Relaxed surfaces of ZrP2 (P4/nmm)

Miller indices refer to the conventional cell with roughly a = 3.6 Å, c = 7.8 Å. A slab's termination, or an adsorbate's site, needn't be the most stable one. Unless it was free, the lattice is the bulk crystal's, which may come from another functional.

A (001) slab (4 P and 2 Zr atoms), relaxed in RPBE:
6
Lattice="3.5827 0 0 0 3.5827 0 0 0 21.1843" pbc="T T F"
P 2.687 2.687 7.564
Zr 0.896 0.896 8.48
P 2.687 0.896 10.592
P 0.896 2.687 10.592
Zr 2.687 2.687 12.704
P 0.896 0.896 13.621

A (001) slab with CO added as an adsorbate (1 C, 1 O, 8 P and 4 Zr atoms), relaxed in RPBE with the first 8 atoms held:
14
Lattice="3.5827 3.5827 0 -3.5827 3.5827 0 0 0 21.1843" pbc="T T F"
P -0.896 2.687 6.314
P 2.687 2.687 6.314
Zr 0.896 0.896 7.23
Zr 0.896 4.478 7.23
P -0.896 0.896 9.342
P -2.687 2.687 9.342
P 0.896 2.687 9.342
P -0.896 4.478 9.342
Zr -0.896 2.692 11.443
Zr -0.896 6.267 11.491
P 0.892 0.9 12.359
P 0.9 4.482 12.359
C 2.687 2.688 13.852
O 2.687 2.687 15

A (001) slab with CO added as an adsorbate (1 C, 1 O, 8 P and 4 Zr atoms), relaxed in RPBE with the first 8 atoms held:
14
Lattice="3.5827 3.5827 0 -3.5827 3.5827 0 0 0 21.1843" pbc="T T F"
P -0.896 2.687 6.314
P 2.687 2.687 6.314
Zr 0.896 0.896 7.23
Zr 0.896 4.478 7.23
P -0.896 0.896 9.342
P -2.687 2.687 9.342
P 0.896 2.687 9.342
P -0.896 4.478 9.342
Zr -0.896 2.687 11.452
Zr 2.687 2.687 11.452
P 0.896 0.895 12.363
P 0.896 4.478 12.362
C 1.07 1.254 16.832
O 1.055 2.393 16.817
